Relaxed structures: Im-3m W(110) on 4H SiC(10-10)

13 cells of W(110) on 3 of SiC(10-10), with [2-2-1] along [1-210]; the film is strained by +4.9% and −3.6% in the plane and +0.0% along its normal. The learned potential PET-MAD placed the film on the substrate, for up to three pairs of terminations. DFT then relaxed up to 6 Å on each side of the interface, with the rest of the substrate held and the rest of the film rigid, and the same atoms of each slab alone.

The strained slab of Im-3m W(110) alone (W78), relaxed in r2SCAN+rVV10:
78
Lattice="-9.2219 0 0 -3.074 -10.0628 0 0 0 24" pbc="T T F"
W -4.651 -9.688 6.495
W -7.252 -8.914 6.495
W -9.853 -8.139 6.495
W -3.232 -7.365 6.495
W -5.834 -6.591 6.495
W -8.435 -5.817 6.495
W -1.814 -5.043 6.495
W -4.415 -4.269 6.495
W -7.016 -3.495 6.495
W -9.617 -2.721 6.495
W -2.996 -1.947 6.495
W -5.597 -1.173 6.495
W -8.198 -0.399 6.495
W -9.263 -9.687 8.658
W -11.864 -8.913 8.658
W -5.243 -8.139 8.658
W -7.844 -7.365 8.658
W -10.445 -6.59 8.658
W -3.824 -5.816 8.658
W -6.425 -5.042 8.658
W -9.027 -4.268 8.658
W -2.406 -3.494 8.658
W -5.007 -2.72 8.658
W -7.608 -1.946 8.658
W -0.987 -1.172 8.658
W -3.588 -0.398 8.658
W -4.652 -9.687 10.887
W -7.253 -8.912 10.887
W -9.854 -8.138 10.887
W -3.233 -7.364 10.887
W -5.834 -6.59 10.887
W -8.435 -5.816 10.887
W -1.815 -5.042 10.887
W -4.416 -4.268 10.887
W -7.017 -3.494 10.887
W -9.618 -2.72 10.887
W -2.997 -1.946 10.887
W -5.598 -1.172 10.887
W -8.199 -0.398 10.887
W -9.263 -9.686 13.116
W -11.864 -8.912 13.116
W -5.243 -8.138 13.116
W -7.845 -7.364 13.116
W -10.445 -6.59 13.116
W -3.825 -5.816 13.116
W -6.426 -5.042 13.116
W -9.027 -4.268 13.116
W -2.406 -3.493 13.116
W -5.007 -2.719 13.116
W -7.608 -1.945 13.116
W -0.987 -1.171 13.116
W -3.588 -0.397 13.116
W -4.651 -9.688 15.342
W -7.252 -8.914 15.342
W -9.853 -8.14 15.342
W -3.232 -7.366 15.342
W -5.833 -6.592 15.342
W -8.434 -5.818 15.342
W -1.813 -5.044 15.342
W -4.414 -4.27 15.342
W -7.015 -3.496 15.342
W -9.616 -2.721 15.342
W -2.995 -1.948 15.342
W -5.597 -1.173 15.342
W -8.198 -0.399 15.342
W -9.263 -9.688 17.491
W -11.864 -8.914 17.491
W -5.243 -8.14 17.491
W -7.844 -7.366 17.491
W -10.445 -6.592 17.491
W -3.824 -5.818 17.491
W -6.425 -5.044 17.491
W -9.026 -4.27 17.491
W -2.405 -3.496 17.491
W -5.006 -2.722 17.491
W -7.608 -1.948 17.491
W -0.987 -1.174 17.491
W -3.588 -0.4 17.491
